Relaxed structures from a DFT study of Ta at the coincidence interface of Cu(111) with bcc Ta(110)

They can include metastable forms and reference structures, such as a clean host or a free molecule. Learned potentials proposed many of the starting structures, and made any amorphous part.

A periodic cell (Cu97Ta41), relaxed in r2SCAN with the first 24 atoms held:
138
Lattice="7.5846 4.379 0 -2.5282 8.7579 0 0.9129 1.7468 23.9855" pbc="T T T"
Ta 0.338 3.872 20.048
Ta 3.619 4.77 20.002
Ta 6.896 5.652 20.015
Ta 4.634 7.392 20.05
Ta -0.975 8.268 20.037
Ta 0.043 10.903 19.997
Ta 3.338 11.817 20.033
Ta 1.357 6.507 20.109
Ta 2.33 9.189 20.098
Ta 5.619 10.016 20.083
Cu 1.108 2.26 22.237
Cu 2.27 4.449 22.222
Cu 5.094 4.63 22.236
Cu 1.385 11.192 22.22
Cu 3.554 6.615 22.31
Cu 6.22 6.824 22.319
Cu 0.084 9.008 22.298
Cu 5.026 13.202 22.303
Cu 4.904 8.844 22.408
Cu 3.815 10.988 22.425
Cu 6.289 11.154 22.401
Cu 7.389 9.021 22.455
Cu 1.112 6.769 22.619
Cu 2.482 8.844 22.604
Cu 2.825 2.093 0.334
Cu 0.264 2.049 0.407
Cu 6.605 4.243 0.391
Cu 4.08 4.251 0.398
Cu -0.955 8.676 0.371
Cu 2.824 10.819 0.414
Cu 5.368 10.845 0.449
Cu 1.538 4.213 0.497
Cu 2.823 6.386 0.548
Cu 5.328 6.423 0.505
Cu 4.093 8.606 0.509
Cu 1.548 8.653 0.499
Cu -1.013 4.246 0.59
Cu 0.262 6.466 0.599
Cu 1.582 1.353 2.455
Cu 2.846 3.523 2.491
Cu 5.372 3.529 2.477
Cu 6.637 5.709 2.505
Cu 1.565 10.107 2.499
Cu 4.085 10.094 2.517
Cu 5.37 12.297 2.484
Cu 0.296 3.511 2.55
Cu -0.997 5.715 2.598
Cu 1.549 5.697 2.575
Cu 4.094 5.694 2.55
Cu 0.282 7.923 2.564
Cu 2.806 7.891 2.555
Cu 5.329 7.886 2.585
Cu 0.333 0.614 4.548
Cu 4.119 2.797 4.548
Cu 1.59 2.804 4.557
Cu 0.292 4.984 4.617
Cu 2.834 4.982 4.589
Cu 5.383 4.986 4.561
Cu -0.972 7.175 4.632
Cu 1.548 7.164 4.624
Cu 4.076 7.164 4.618
Cu 6.624 7.176 4.591
Cu 0.304 9.377 4.577
Cu 2.827 9.351 4.588
Cu 5.335 9.356 4.636
Cu 4.11 11.551 4.561
Cu 0.332 2.084 6.598
Cu 2.852 2.074 6.621
Cu 1.576 4.272 6.638
Cu 4.121 4.257 6.593
Cu 6.664 4.253 6.592
Cu 5.373 6.453 6.629
Cu 2.855 10.791 6.62
Cu 0.3 6.441 6.718
Cu 2.822 6.438 6.677
Cu -0.951 8.632 6.673
Cu 1.558 8.622 6.651
Cu 4.087 8.616 6.707
Cu 6.633 8.647 6.667
Cu 5.353 10.803 6.714
Cu 2.849 3.568 8.637
Cu 6.68 5.725 8.61
Cu 2.883 12.246 8.576
Cu 1.563 1.363 8.677
Cu 0.353 3.547 8.692
Cu 4.128 5.733 8.673
Cu 5.439 7.919 8.731
Cu 1.574 10.07 8.667
Cu 5.35 12.254 8.747
Cu -0.928 5.729 8.811
Cu 1.602 5.714 8.803
Cu 0.306 7.909 8.775
Cu 2.804 7.886 8.766
Cu 4.094 10.021 8.844
Cu 5.475 4.906 10.558
Cu 1.59 11.615 10.56
Cu 0.206 9.494 10.746
Cu 1.691 2.86 10.786
Cu 6.814 7.079 10.758
Cu 5.338 13.691 10.783
Cu 0.377 4.898 10.873
Cu 3.007 5.014 10.885
Cu -0.954 7.3 10.89
Ta 4.224 7.292 10.947
Cu 2.597 9.346 10.945
Cu 3.996 11.451 10.881
Cu 1.491 7.088 10.959
Cu 5.53 9.502 10.981
Ta 0.946 1.699 13.112
Ta 1.904 4.311 13.136
Ta 5.231 5.217 13.067
Ta 0.703 8.688 13.14
Ta 1.662 11.304 13.078
Ta 5.043 12.223 13.145
Ta -0.325 6.095 13.183
Ta 6.201 7.865 13.176
Ta 3.978 9.593 13.175
Ta 2.954 6.949 13.268
Ta 0.296 3.895 15.434
Ta 3.606 4.745 15.419
Ta 6.883 5.643 15.405
Ta -0.943 8.272 15.445
Ta 0.048 10.89 15.399
Ta 3.343 11.78 15.399
Ta 1.338 6.52 15.479
Ta 4.615 7.399 15.499
Ta 2.334 9.169 15.479
Ta 5.614 10.035 15.478
Ta 0.951 1.705 17.72
Ta 1.96 4.338 17.738
Ta 5.241 5.209 17.727
Ta 1.698 11.339 17.717
Ta 4.995 12.219 17.742
Ta -0.314 6.079 17.802
Ta 2.968 6.971 17.788
Ta 6.254 7.834 17.765
Ta 0.695 8.708 17.778
Ta 3.976 9.6 17.802

A periodic cell (Cu97Ta41), relaxed in r2SCAN with the first 24 atoms held:
138
Lattice="7.5846 4.379 0 -2.5282 8.7579 0 0.9129 1.7468 23.9855" pbc="T T T"
Ta 0.338 3.872 20.048
Ta 3.619 4.77 20.002
Ta 6.896 5.652 20.015
Ta 4.634 7.392 20.05
Ta -0.975 8.268 20.037
Ta 0.043 10.903 19.997
Ta 3.338 11.817 20.033
Ta 1.357 6.507 20.109
Ta 2.33 9.189 20.098
Ta 5.619 10.016 20.083
Cu 1.108 2.26 22.237
Cu 2.27 4.449 22.222
Cu 5.094 4.63 22.236
Cu 1.385 11.192 22.22
Cu 3.554 6.615 22.31
Cu 6.22 6.824 22.319
Cu 0.084 9.008 22.298
Cu 5.026 13.202 22.303
Cu 4.904 8.844 22.408
Cu 3.815 10.988 22.425
Cu 6.289 11.154 22.401
Cu 7.389 9.021 22.455
Cu 1.112 6.769 22.619
Cu 2.482 8.844 22.604
Cu 2.809 2.093 0.331
Cu 0.252 2.048 0.411
Cu 6.591 4.241 0.39
Cu 4.066 4.252 0.399
Cu -0.97 8.677 0.371
Cu 2.807 10.818 0.412
Cu 1.524 4.213 0.497
Cu 2.808 6.387 0.55
Cu 5.314 6.425 0.503
Cu 4.078 8.604 0.51
Cu 1.535 8.654 0.498
Cu 5.353 10.846 0.451
Cu -1.03 4.247 0.587
Cu 0.247 6.466 0.595
Cu 1.557 1.352 2.464
Cu 0.268 3.511 2.546
Cu 2.819 3.521 2.488
Cu 5.345 3.528 2.477
Cu 4.068 5.696 2.549
Cu 6.609 5.709 2.504
Cu 1.536 10.109 2.499
Cu 4.057 10.094 2.513
Cu 5.341 12.299 2.486
Cu -1.025 5.716 2.594
Cu 1.518 5.697 2.577
Cu 0.256 7.926 2.556
Cu 2.78 7.892 2.555
Cu 5.304 7.886 2.588
Cu 4.077 2.799 4.55
Cu 0.293 0.613 4.554
Cu 1.545 2.804 4.554
Cu 0.243 4.983 4.62
Cu 2.796 4.976 4.58
Cu 5.343 4.987 4.562
Cu -1.007 7.181 4.62
Cu 1.508 7.165 4.621
Cu 4.036 7.165 4.617
Cu 6.588 7.175 4.595
Cu 0.271 9.371 4.587
Cu 2.786 9.353 4.585
Cu 5.293 9.358 4.632
Cu 4.072 11.551 4.557
Cu 0.282 2.08 6.607
Cu 2.796 2.076 6.609
Cu 6.612 4.249 6.596
Cu 1.513 4.271 6.625
Cu 4.069 4.258 6.599
Cu 5.319 6.457 6.631
Cu 2.803 10.8 6.61
Cu 0.245 6.445 6.715
Cu 2.769 6.424 6.66
Cu -0.994 8.634 6.683
Cu 1.522 8.613 6.67
Cu 4.034 8.616 6.702
Cu 6.56 8.645 6.682
Cu 5.316 10.82 6.687
Cu 2.768 3.573 8.62
Cu 6.605 5.711 8.605
Cu 2.807 12.242 8.594
Cu 1.502 1.361 8.697
Cu 0.261 3.543 8.676
Cu 4.065 5.733 8.659
Cu 1.505 10.078 8.66
Cu -0.997 5.739 8.805
Cu 1.513 5.705 8.785
Cu 2.793 7.837 8.779
Cu 0.276 7.916 8.81
Cu 5.333 7.926 8.773
Cu 4.052 10.068 8.767
Cu 5.3 12.269 8.752
Cu 5.349 4.926 10.548
Cu 3.975 2.89 10.581
Cu 6.696 7.056 10.707
Cu 1.574 2.891 10.757
Cu 2.922 5.109 10.836
Cu 0.095 9.498 10.809
Cu 5.234 13.708 10.81
Cu 0.259 4.872 10.872
Cu 4.283 7.196 10.936
Cu -1.036 7.274 10.887
Cu 3.931 11.534 10.896
Cu 1.406 7.029 10.981
Ta 2.658 9.284 10.959
Cu 5.4 9.464 10.953
Ta 0.958 1.715 13.113
Ta 1.92 4.323 13.123
Ta 5.312 5.237 13.064
Ta 6.267 7.858 13.12
Ta 1.752 11.322 13.085
Ta -0.302 6.073 13.18
Ta 2.975 6.938 13.185
Ta 0.758 8.671 13.195
Ta 5.051 12.23 13.153
Ta 4.004 9.576 13.268
Ta 0.32 3.893 15.434
Ta 3.621 4.758 15.381
Ta 6.911 5.653 15.402
Ta -0.923 8.271 15.444
Ta 0.078 10.9 15.405
Ta 3.36 11.794 15.436
Ta 1.343 6.506 15.483
Ta 4.63 7.371 15.468
Ta 2.348 9.142 15.514
Ta 5.619 10.022 15.474
Ta 0.959 1.708 17.721
Ta 1.968 4.337 17.725
Ta 5.249 5.211 17.712
Ta 1.705 11.342 17.733
Ta -0.308 6.072 17.801
Ta 2.973 6.967 17.793
Ta 6.261 7.832 17.765
Ta 0.702 8.707 17.781
Ta 3.982 9.597 17.801
Ta 5.005 12.219 17.755

A periodic cell (Cu97Ta41), relaxed in r2SCAN with the first 24 atoms held:
138
Lattice="7.5846 4.379 0 -2.5282 8.7579 0 0.9129 1.7468 23.9855" pbc="T T T"
Ta 0.338 3.872 20.048
Ta 3.619 4.77 20.002
Ta 6.896 5.652 20.015
Ta 4.634 7.392 20.05
Ta -0.975 8.268 20.037
Ta 0.043 10.903 19.997
Ta 3.338 11.817 20.033
Ta 1.357 6.507 20.109
Ta 2.33 9.189 20.098
Ta 5.619 10.016 20.083
Cu 1.108 2.26 22.237
Cu 2.27 4.449 22.222
Cu 5.094 4.63 22.236
Cu 1.385 11.192 22.22
Cu 3.554 6.615 22.31
Cu 6.22 6.824 22.319
Cu 0.084 9.008 22.298
Cu 5.026 13.202 22.303
Cu 4.904 8.844 22.408
Cu 3.815 10.988 22.425
Cu 6.289 11.154 22.401
Cu 7.389 9.021 22.455
Cu 1.112 6.769 22.619
Cu 2.482 8.844 22.604
Cu 2.81 2.116 0.333
Cu 0.254 2.072 0.413
Cu 4.067 4.274 0.399
Cu 6.592 4.265 0.392
Cu -0.968 8.699 0.368
Cu 2.808 10.84 0.41
Cu 5.354 10.869 0.448
Cu 1.525 4.239 0.499
Cu 5.314 6.445 0.501
Cu 4.081 8.629 0.508
Cu 1.535 8.677 0.499
Cu -1.026 4.267 0.589
Cu 2.81 6.412 0.555
Cu 0.248 6.49 0.592
Cu 1.559 1.392 2.464
Cu 2.82 3.567 2.49
Cu 5.345 3.567 2.478
Cu 6.611 5.75 2.505
Cu 4.057 10.136 2.514
Cu 1.537 10.151 2.503
Cu 5.342 12.34 2.485
Cu 0.276 3.552 2.552
Cu 1.521 5.742 2.579
Cu 4.071 5.738 2.552
Cu -1.022 5.758 2.585
Cu 2.784 7.94 2.553
Cu 5.307 7.926 2.583
Cu 0.255 7.967 2.558
Cu 0.293 0.671 4.556
Cu 1.557 2.859 4.563
Cu 4.072 2.863 4.554
Cu 0.249 5.045 4.611
Cu 2.798 5.046 4.587
Cu 5.347 5.04 4.561
Cu -1.01 7.239 4.617
Cu 1.517 7.237 4.614
Cu 4.042 7.228 4.613
Cu 6.594 7.232 4.589
Cu 0.272 9.431 4.597
Cu 2.786 9.417 4.596
Cu 5.298 9.416 4.621
Cu 4.071 11.608 4.56
Cu 2.803 2.145 6.643
Cu 0.292 2.153 6.604
Cu 4.065 4.341 6.607
Cu 6.612 4.314 6.607
Cu 1.523 4.351 6.619
Cu 5.326 6.522 6.613
Cu 2.789 10.889 6.616
Cu 0.262 6.534 6.676
Cu 2.776 6.531 6.669
Cu -1.001 8.702 6.687
Cu 1.527 8.706 6.701
Cu 4.036 8.697 6.694
Cu 6.574 8.716 6.659
Cu 5.309 10.888 6.687
Cu 5.32 3.595 8.616
Cu 2.764 3.665 8.637
Cu 6.626 5.796 8.585
Cu 1.505 1.432 8.707
Cu 0.279 3.641 8.669
Cu -0.954 5.825 8.741
Cu 1.544 5.829 8.747
Cu 4.053 5.845 8.652
Cu 5.337 7.998 8.725
Cu 1.516 10.184 8.727
Cu 4.007 10.168 8.748
Cu 0.271 8.016 8.793
Cu 2.805 7.991 8.847
Cu 5.296 12.316 8.794
Cu 5.354 5.108 10.528
Cu 3.956 3.03 10.629
Cu 6.693 7.176 10.685
Cu 1.538 2.939 10.764
Cu 0.378 5.032 10.833
Cu 2.917 5.186 10.837
Cu 0.189 9.628 10.82
Cu 5.242 13.768 10.806
Cu 1.503 7.219 10.917
Cu 4.212 7.301 10.939
Cu -0.924 7.433 10.939
Ta 5.372 9.599 10.945
Cu 3.793 11.645 10.927
Cu 2.619 9.409 10.979
Ta 0.999 1.648 13.107
Ta 1.964 4.269 13.126
Ta 5.232 5.136 13.056
Ta 6.254 7.802 13.142
Ta 1.722 11.261 13.102
Ta 5.05 12.153 13.149
Ta -0.317 6.036 13.204
Ta 2.952 6.889 13.171
Ta 0.715 8.647 13.171
Ta 3.998 9.531 13.268
Ta 0.33 3.856 15.439
Ta 3.612 4.721 15.397
Ta 6.895 5.619 15.379
Ta 0.08 10.86 15.411
Ta 3.362 11.762 15.437
Ta 1.335 6.482 15.47
Ta 4.622 7.339 15.465
Ta -0.938 8.246 15.458
Ta 2.367 9.114 15.475
Ta 5.644 9.991 15.515
Ta 0.956 1.691 17.714
Ta 1.969 4.321 17.735
Ta 5.247 5.193 17.71
Ta 1.706 11.324 17.734
Ta -0.304 6.064 17.805
Ta 2.972 6.952 17.78
Ta 6.261 7.818 17.766
Ta 0.704 8.695 17.781
Ta 3.986 9.583 17.801
Ta 5.001 12.205 17.761

A periodic cell (Cu97Ta41), relaxed in r2SCAN with the first 24 atoms held:
138
Lattice="7.5846 4.379 0 -2.5282 8.7579 0 0.9129 1.7468 23.9855" pbc="T T T"
Ta 0.338 3.872 20.048
Ta 3.619 4.77 20.002
Ta 6.896 5.652 20.015
Ta 4.634 7.392 20.05
Ta -0.975 8.268 20.037
Ta 0.043 10.903 19.997
Ta 3.338 11.817 20.033
Ta 1.357 6.507 20.109
Ta 2.33 9.189 20.098
Ta 5.619 10.016 20.083
Cu 1.108 2.26 22.237
Cu 2.27 4.449 22.222
Cu 5.094 4.63 22.236
Cu 1.385 11.192 22.22
Cu 3.554 6.615 22.31
Cu 6.22 6.824 22.319
Cu 0.084 9.008 22.298
Cu 5.026 13.202 22.303
Cu 4.904 8.844 22.408
Cu 3.815 10.988 22.425
Cu 6.289 11.154 22.401
Cu 7.389 9.021 22.455
Cu 1.112 6.769 22.619
Cu 2.482 8.844 22.604
Cu 2.827 2.08 0.333
Cu 0.268 2.031 0.408
Cu 4.083 4.237 0.399
Cu 6.608 4.227 0.39
Cu -0.952 8.661 0.368
Cu 2.826 10.803 0.412
Cu 5.372 10.831 0.449
Cu 1.54 4.196 0.493
Cu 2.823 6.368 0.548
Cu 5.328 6.409 0.502
Cu 1.552 8.639 0.502
Cu 4.096 8.59 0.508
Cu -1.011 4.228 0.59
Cu 0.267 6.45 0.597
Cu 1.59 1.322 2.454
Cu 0.3 3.479 2.55
Cu 2.85 3.496 2.488
Cu 5.378 3.501 2.476
Cu 6.636 5.683 2.499
Cu 1.572 10.082 2.497
Cu 4.092 10.066 2.515
Cu 5.376 12.271 2.482
Cu -0.988 5.686 2.591
Cu 1.551 5.663 2.576
Cu 4.098 5.666 2.554
Cu 0.289 7.895 2.559
Cu 2.814 7.862 2.552
Cu 5.333 7.856 2.591
Cu 0.336 0.579 4.537
Cu 1.597 2.753 4.549
Cu 4.125 2.763 4.548
Cu 0.292 4.933 4.623
Cu 2.837 4.938 4.592
Cu 5.388 4.948 4.566
Cu -0.962 7.133 4.62
Cu 1.559 7.118 4.614
Cu 4.081 7.123 4.628
Cu 6.627 7.132 4.6
Cu 0.322 9.331 4.574
Cu 2.839 9.312 4.58
Cu 5.349 9.317 4.633
Cu 4.122 11.513 4.555
Cu 0.337 2.029 6.604
Cu 2.869 2.014 6.612
Cu 1.579 4.193 6.627
Cu 4.127 4.215 6.606
Cu 6.673 4.206 6.587
Cu -0.942 8.587 6.638
Cu 1.588 8.554 6.644
Cu 2.87 10.749 6.602
Cu 0.31 6.375 6.691
Cu 2.836 6.377 6.689
Cu 5.371 6.404 6.653
Cu 4.108 8.572 6.699
Cu 6.628 8.582 6.7
Cu 5.373 10.759 6.703
Cu 2.866 3.489 8.631
Cu 6.678 5.657 8.614
Cu 1.606 9.981 8.637
Cu 2.889 12.193 8.573
Cu 0.336 3.457 8.721
Cu 4.141 5.679 8.728
Cu 0.311 7.837 8.713
Cu -0.942 10.057 8.664
Cu 5.367 12.211 8.727
Cu 1.61 5.594 8.755
Cu -0.91 5.658 8.816
Cu 2.874 7.819 8.781
Cu 5.41 7.857 8.796
Cu 4.114 9.999 8.794
Cu 1.613 11.479 10.525
Cu 5.508 4.813 10.585
Cu 0.256 9.408 10.717
Cu 1.707 2.817 10.781
Cu 6.739 6.957 10.781
Cu 5.4 13.665 10.768
Cu 0.293 4.753 10.923
Cu 3.113 4.933 10.92
Cu -1.041 7.196 10.862
Cu 2.743 9.272 10.926
Cu 5.439 9.369 10.928
Cu 4.015 11.419 10.87
Ta 1.525 7 10.955
Cu 4.295 7.182 10.974
Ta 0.912 1.767 13.098
Ta 5.241 5.266 13.081
Ta 1.72 11.388 13.052
Ta 4.996 12.278 13.144
Ta 1.904 4.384 13.152
Ta -0.321 6.122 13.206
Ta 6.238 7.891 13.156
Ta 0.712 8.732 13.166
Ta 3.995 9.644 13.179
Ta 2.96 6.992 13.268
Ta 3.6 4.776 15.425
Ta 6.878 5.682 15.405
Ta -0.959 8.304 15.45
Ta 0.063 10.919 15.376
Ta 3.344 11.817 15.408
Ta 0.307 3.916 15.451
Ta 1.314 6.547 15.518
Ta 4.592 7.424 15.463
Ta 2.34 9.197 15.48
Ta 5.617 10.058 15.47
Ta 0.951 1.718 17.712
Ta 1.96 4.349 17.746
Ta 5.241 5.224 17.729
Ta 1.698 11.354 17.714
Ta -0.319 6.088 17.806
Ta 2.963 6.982 17.794
Ta 6.25 7.842 17.765
Ta 0.696 8.723 17.779
Ta 3.977 9.614 17.794
Ta 4.991 12.235 17.751

A periodic cell (Cu97Ta41), relaxed in r2SCAN with the first 24 atoms held:
138
Lattice="7.5846 4.379 0 -2.5282 8.7579 0 0.9129 1.7468 23.9855" pbc="T T T"
Ta 0.338 3.872 20.048
Ta 3.619 4.77 20.002
Ta 6.896 5.652 20.015
Ta 4.634 7.392 20.05
Ta -0.975 8.268 20.037
Ta 0.043 10.903 19.997
Ta 3.338 11.817 20.033
Ta 1.357 6.507 20.109
Ta 2.33 9.189 20.098
Ta 5.619 10.016 20.083
Cu 1.108 2.26 22.237
Cu 2.27 4.449 22.222
Cu 5.094 4.63 22.236
Cu 1.385 11.192 22.22
Cu 3.554 6.615 22.31
Cu 6.22 6.824 22.319
Cu 0.084 9.008 22.298
Cu 5.026 13.202 22.303
Cu 4.904 8.844 22.408
Cu 3.815 10.988 22.425
Cu 6.289 11.154 22.401
Cu 7.389 9.021 22.455
Cu 1.112 6.769 22.619
Cu 2.482 8.844 22.604
Cu 2.836 2.067 0.332
Cu 0.277 2.018 0.408
Cu 4.092 4.223 0.401
Cu 6.616 4.215 0.386
Cu -0.941 8.648 0.373
Cu 2.836 10.793 0.414
Cu 5.382 10.817 0.45
Cu 1.549 4.183 0.489
Cu 2.832 6.356 0.545
Cu 5.339 6.396 0.504
Cu 1.564 8.628 0.506
Cu 4.105 8.577 0.507
Cu -1.001 4.216 0.593
Cu 0.276 6.435 0.599
Cu 1.608 1.301 2.457
Cu 0.32 3.457 2.545
Cu 2.867 3.473 2.488
Cu 5.397 3.48 2.478
Cu 6.656 5.66 2.502
Cu 4.11 10.042 2.515
Cu 1.59 10.061 2.498
Cu 5.392 12.25 2.476
Cu 1.567 5.639 2.577
Cu 4.113 5.645 2.55
Cu -0.972 5.661 2.601
Cu 2.832 7.838 2.557
Cu 5.349 7.833 2.594
Cu 0.31 7.868 2.559
Cu 0.367 0.547 4.54
Cu 4.154 2.732 4.545
Cu 1.622 2.729 4.556
Cu 0.316 4.898 4.627
Cu 2.863 4.905 4.594
Cu 5.412 4.92 4.56
Cu -0.942 7.107 4.613
Cu 1.586 7.08 4.618
Cu 4.107 7.089 4.636
Cu 6.66 7.102 4.594
Cu 0.35 9.295 4.568
Cu 2.864 9.278 4.584
Cu 5.368 9.28 4.649
Cu 4.149 11.482 4.553
Cu 0.376 1.993 6.609
Cu 1.613 4.165 6.645
Cu 4.166 4.173 6.6
Cu 5.425 6.368 6.641
Cu -0.901 8.544 6.648
Cu 1.623 8.498 6.647
Cu 0.376 10.731 6.593
Cu 2.905 10.71 6.597
Cu 4.179 12.932 6.581
Cu 0.327 6.338 6.676
Cu 2.869 6.334 6.706
Cu 4.125 8.513 6.734
Cu 6.662 8.538 6.709
Cu 5.397 10.717 6.699
Cu 2.914 3.442 8.632
Cu 6.743 5.617 8.636
Cu 1.657 9.922 8.602
Cu 2.946 12.159 8.573
Cu 0.399 3.419 8.744
Cu 4.237 5.621 8.697
Cu 0.36 7.773 8.72
Cu -0.888 10.016 8.655
Cu 5.407 12.168 8.714
Cu -0.901 5.604 8.792
Cu 1.603 5.591 8.76
Cu 5.46 7.8 8.809
Cu 4.136 9.931 8.792
Cu 2.898 7.716 8.877
Cu 1.719 11.37 10.504
Cu 5.625 4.744 10.653
Cu 0.35 9.322 10.654
Cu 1.776 2.697 10.824
Cu 6.825 6.93 10.811
Cu -0.975 7.144 10.822
Cu 4.095 11.32 10.845
Cu 5.508 13.613 10.769
Cu 0.356 4.754 10.918
Ta 3.055 4.954 10.924
Cu 1.439 7.024 10.943
Cu 5.492 9.33 10.927
Cu 4.394 7.16 10.999
Cu 2.77 9.124 10.95
Ta 1.677 11.403 13.037
Ta 0.885 1.74 13.109
Ta 5.154 5.312 13.127
Ta 0.654 8.752 13.124
Ta 4.977 12.274 13.138
Ta -0.331 6.151 13.158
Ta 2.914 7.032 13.194
Ta 6.224 7.929 13.17
Ta 4.005 9.67 13.177
Ta 1.899 4.381 13.251
Ta 6.852 5.692 15.404
Ta -0.98 8.312 15.431
Ta 2.322 9.197 15.447
Ta 0.057 10.922 15.402
Ta 3.323 11.817 15.411
Ta 0.304 3.936 15.455
Ta 3.593 4.813 15.465
Ta 1.304 6.584 15.496
Ta 4.587 7.45 15.471
Ta 5.612 10.075 15.466
Ta 0.945 1.722 17.724
Ta 1.956 4.356 17.746
Ta 5.235 5.228 17.728
Ta 1.695 11.355 17.725
Ta 4.986 12.237 17.745
Ta -0.324 6.098 17.801
Ta 2.957 6.993 17.798
Ta 6.247 7.854 17.769
Ta 0.688 8.729 17.763
Ta 3.969 9.619 17.782

A periodic cell (Cu97Ta41), relaxed in r2SCAN with the first 24 atoms held:
138
Lattice="7.5846 4.379 0 -2.5282 8.7579 0 0.9129 1.7468 23.9855" pbc="T T T"
Ta 0.338 3.872 20.048
Ta 3.619 4.77 20.002
Ta 6.896 5.652 20.015
Ta 4.634 7.392 20.05
Ta -0.975 8.268 20.037
Ta 0.043 10.903 19.997
Ta 3.338 11.817 20.033
Ta 1.357 6.507 20.109
Ta 2.33 9.189 20.098
Ta 5.619 10.016 20.083
Cu 1.108 2.26 22.237
Cu 2.27 4.449 22.222
Cu 5.094 4.63 22.236
Cu 1.385 11.192 22.22
Cu 3.554 6.615 22.31
Cu 6.22 6.824 22.319
Cu 0.084 9.008 22.298
Cu 5.026 13.202 22.303
Cu 4.904 8.844 22.408
Cu 3.815 10.988 22.425
Cu 6.289 11.154 22.401
Cu 7.389 9.021 22.455
Cu 1.112 6.769 22.619
Cu 2.482 8.844 22.604
Cu 2.795 2.12 0.332
Cu 0.24 2.075 0.412
Cu 4.051 4.278 0.396
Cu 6.575 4.269 0.392
Cu -0.985 8.704 0.371
Cu 2.793 10.844 0.41
Cu 1.514 4.243 0.503
Cu 5.299 6.452 0.502
Cu 4.065 8.636 0.51
Cu 1.518 8.681 0.496
Cu 5.337 10.872 0.451
Cu -1.04 4.274 0.586
Cu 2.796 6.418 0.556
Cu 0.231 6.495 0.589
Cu 1.53 1.402 2.467
Cu 0.25 3.561 2.55
Cu 2.796 3.574 2.499
Cu 5.316 3.576 2.48
Cu 4.045 5.744 2.547
Cu 6.583 5.759 2.504
Cu 4.027 10.144 2.518
Cu 1.509 10.16 2.499
Cu 5.312 12.347 2.483
Cu -1.05 5.767 2.587
Cu 1.493 5.752 2.573
Cu 2.751 7.949 2.556
Cu 5.28 7.938 2.579
Cu 0.224 7.977 2.556
Cu 0.253 0.682 4.553
Cu 1.518 2.872 4.569
Cu 4.037 2.869 4.568
Cu 0.212 5.058 4.612
Cu 2.755 5.06 4.579
Cu 5.304 5.054 4.56
Cu 4.001 7.237 4.598
Cu 6.554 7.247 4.585
Cu -1.057 7.251 4.618
Cu 1.463 7.251 4.617
Cu 0.233 9.448 4.592
Cu 2.743 9.429 4.601
Cu 5.255 9.429 4.622
Cu 4.027 11.62 4.562
Cu 0.241 2.166 6.602
Cu 6.555 4.333 6.597
Cu 1.477 4.368 6.621
Cu 4.008 4.359 6.594
Cu 5.274 6.543 6.608
Cu 2.706 6.552 6.642
Cu 2.748 10.894 6.645
Cu 2.759 2.162 6.663
Cu 0.184 6.549 6.695
Cu -1.043 8.731 6.668
Cu 1.466 8.728 6.711
Cu 3.98 8.7 6.683
Cu 6.519 8.738 6.658
Cu 5.251 10.901 6.692
Cu 5.242 3.619 8.617
Cu 0.212 3.654 8.645
Cu 6.549 5.808 8.586
Cu 3.963 5.878 8.608
Cu 1.45 1.456 8.716
Cu 2.702 3.687 8.659
Cu 1.447 5.85 8.725
Cu 5.272 8.02 8.713
Cu 5.25 12.376 8.735
Cu -1.06 5.852 8.79
Cu 0.2 8.049 8.8
Cu 2.713 8.001 8.832
Cu 3.989 10.136 8.778
Cu 1.479 10.219 8.787
Cu 5.198 5.19 10.511
Cu 6.58 7.215 10.636
Cu 3.817 3.089 10.729
Cu 1.418 2.954 10.767
Cu 0.275 5.018 10.796
Cu 7.691 5.098 10.838
Cu 2.8 5.275 10.785
Cu 0.111 9.625 10.843
Cu 1.387 7.221 10.926
Cu -1.051 7.415 10.922
Cu 4.14 7.429 10.911
Cu 5.428 9.514 10.926
Ta 3.836 11.622 10.942
Cu 2.55 9.367 11.006
Ta 5.314 5.137 13.039
Ta 1.019 1.675 13.121
Ta 1.995 4.274 13.116
Ta -0.278 6.027 13.146
Ta 6.33 7.804 13.106
Ta 2.959 6.869 13.161
Ta 0.741 8.615 13.182
Ta 4.049 9.496 13.206
Ta 1.822 11.216 13.161
Ta 5.062 12.152 13.254
Ta 0.361 3.856 15.424
Ta 3.644 4.725 15.397
Ta 6.909 5.624 15.409
Ta 4.646 7.346 15.425
Ta 0.11 10.853 15.409
Ta 1.353 6.469 15.464
Ta -0.93 8.229 15.461
Ta 2.375 9.09 15.487
Ta 5.664 9.958 15.493
Ta 3.379 11.73 15.483
Ta 0.969 1.688 17.727
Ta 1.98 4.321 17.73
Ta 5.253 5.197 17.722
Ta 6.273 7.814 17.749
Ta 1.713 11.321 17.735
Ta -0.295 6.055 17.8
Ta 2.982 6.949 17.768
Ta 0.711 8.684 17.786
Ta 3.995 9.575 17.809
Ta 5.009 12.2 17.762
